Relaxed crystal structures

TlBrF2 (C2/m), relaxed in optB86b-vdW:
{"group": "C2/m", "cell": {"a": 5.734, "b": 11.641, "c": 5.235, "beta": 97.1}, "sites": [["Tl", "4g", 0, 0.1626, 0], ["Br", "4i", 0.2458, 0, 0.2883], ["F", "8j", 0.1987, 0.3018, 0.2247]]}

NaTlF4 (I41/amd), relaxed in optB86b-vdW:
{"group": "I4_1/amd", "origin": 2, "cell": {"a": 5.436, "c": 10.718}, "sites": [["Na", "4a", 0, 0.75, 0.125], ["Tl", "4b", 0, 0.25, 0.375], ["F", "16f", 0.2626, 0, 0]]}

TlBiF4 (I41/amd), relaxed in optB86b-vdW:
{"group": "I4_1/amd", "origin": 2, "cell": {"a": 6.172, "c": 11.098}, "sites": [["Tl", "4a", 0, 0.75, 0.125], ["Bi", "4b", 0, 0.25, 0.375], ["F", "16f", 0.2983, 0, 0]]}

TlSrF5 (P4/mmm), relaxed in optB86b-vdW:
{"group": "P4/mmm", "cell": {"a": 3.775, "c": 6.431}, "sites": [["Tl", "1a", 0, 0, 0], ["Sr", "1d", 0.5, 0.5, 0.5], ["F", "4i", 0, 0.5, 0.2014], ["F", "1b", 0, 0, 0.5]]}

TlCaF5 (P4/mmm), relaxed in optB86b-vdW:
{"group": "P4/mmm", "cell": {"a": 3.728, "c": 6.201}, "sites": [["Tl", "1a", 0, 0, 0], ["Ca", "1d", 0.5, 0.5, 0.5], ["F", "4i", 0, 0.5, 0.2108], ["F", "1b", 0, 0, 0.5]]}

TlYF6 (P-6m2), relaxed in optB86b-vdW:
{"group": "P-6m2", "cell": {"a": 3.976, "c": 6.864}, "sites": [["Y", "1c", "1/3", "2/3", 0], ["Tl", "1f", "2/3", "1/3", 0.5], ["F", "1a", 0, 0, 0], ["F", "1b", 0, 0, 0.5], ["F", "2h", "1/3", "2/3", 0.3221], ["F", "2i", "2/3", "1/3", 0.1738]]}

TlYF6 (Amm2), relaxed in optB86b-vdW:
{"group": "Amm2", "cell": {"a": 6.93, "b": 3.549, "c": 7.868}, "sites": [["Tl", "2a", 0, 0, 0], ["Y", "2b", 0.5, 0, 0.4971], ["F", "2a", 0, 0, 0.3056], ["F", "2b", 0.5, 0, 0.1962], ["F", "4c", 0.1866, 0, 0.5974], ["F", "4c", 0.3176, 0, 0.9038]]}

TlLuF6 (Amm2), relaxed in optB86b-vdW:
{"group": "Amm2", "cell": {"a": 6.88, "b": 3.51, "c": 7.848}, "sites": [["Tl", "2a", 0, 0, 0], ["Lu", "2b", 0.5, 0, 0.4954], ["F", "2a", 0, 0, 0.3055], ["F", "2b", 0.5, 0, 0.1953], ["F", "4c", 0.1898, 0, 0.5976], ["F", "4c", 0.3196, 0, 0.9033]]}

LiTlF4 (I41/a), relaxed in optB86b-vdW:
{"group": "I4_1/a", "origin": 2, "cell": {"a": 5.186, "c": 10.753}, "sites": [["Li", "4a", 0, 0.25, 0.125], ["Tl", "4b", 0, 0.25, 0.625], ["F", "16f", 0.1702, 0.976, 0.2073]]}

TlLaF6 (P4/mmm), relaxed in optB86b-vdW:
{"group": "P4/mmm", "cell": {"a": 3.759, "c": 6.564}, "sites": [["Tl", "1a", 0, 0, 0], ["La", "1d", 0.5, 0.5, 0.5], ["F", "4i", 0, 0.5, 0.2433], ["F", "1b", 0, 0, 0.5], ["F", "1c", 0.5, 0.5, 0]]}

TlTbF6 (Amm2), relaxed in optB86b-vdW:
{"group": "Amm2", "cell": {"a": 6.944, "b": 3.567, "c": 7.854}, "sites": [["Tl", "2a", 0, 0, 0], ["Tb", "2b", 0.5, 0, 0.5002], ["F", "2a", 0, 0, 0.3059], ["F", "2b", 0.5, 0, 0.1991], ["F", "4c", 0.1854, 0, 0.5984], ["F", "4c", 0.317, 0, 0.905]]}

Tl2ThF6 (P-62m), relaxed in optB86b-vdW:
{"group": "P-62m", "cell": {"a": 6.883, "c": 3.839}, "sites": [["Th", "1a", 0, 0, 0], ["Tl", "2d", "1/3", "2/3", 0.5], ["F", "3f", 0.6665, 0, 0], ["F", "3g", 0.22, 0, 0.5]]}

KTlF4 (I41/amd), relaxed in optB86b-vdW:
{"group": "I4_1/amd", "origin": 2, "cell": {"a": 5.822, "c": 10.739}, "sites": [["K", "4a", 0, 0.75, 0.125], ["Tl", "4b", 0, 0.25, 0.375], ["F", "16f", 0.2873, 0, 0]]}

KYF4 (I41/amd), relaxed in optB86b-vdW:
{"group": "I4_1/amd", "origin": 2, "cell": {"a": 5.785, "c": 10.769}, "sites": [["K", "4a", 0, 0.75, 0.125], ["Y", "4b", 0, 0.25, 0.375], ["F", "16f", 0.2907, 0, 0]]}

TlTbF6 (Amm2), relaxed in r2SCAN+rVV10:
{"group": "Amm2", "cell": {"a": 6.873, "b": 3.552, "c": 7.758}, "sites": [["Tl", "2a", 0, 0, 0], ["Tb", "2b", 0.5, 0, 0.5006], ["F", "2a", 0, 0, 0.3045], ["F", "2b", 0.5, 0, 0.1997], ["F", "4c", 0.1843, 0, 0.5977], ["F", "4c", 0.3156, 0, 0.9049]]}
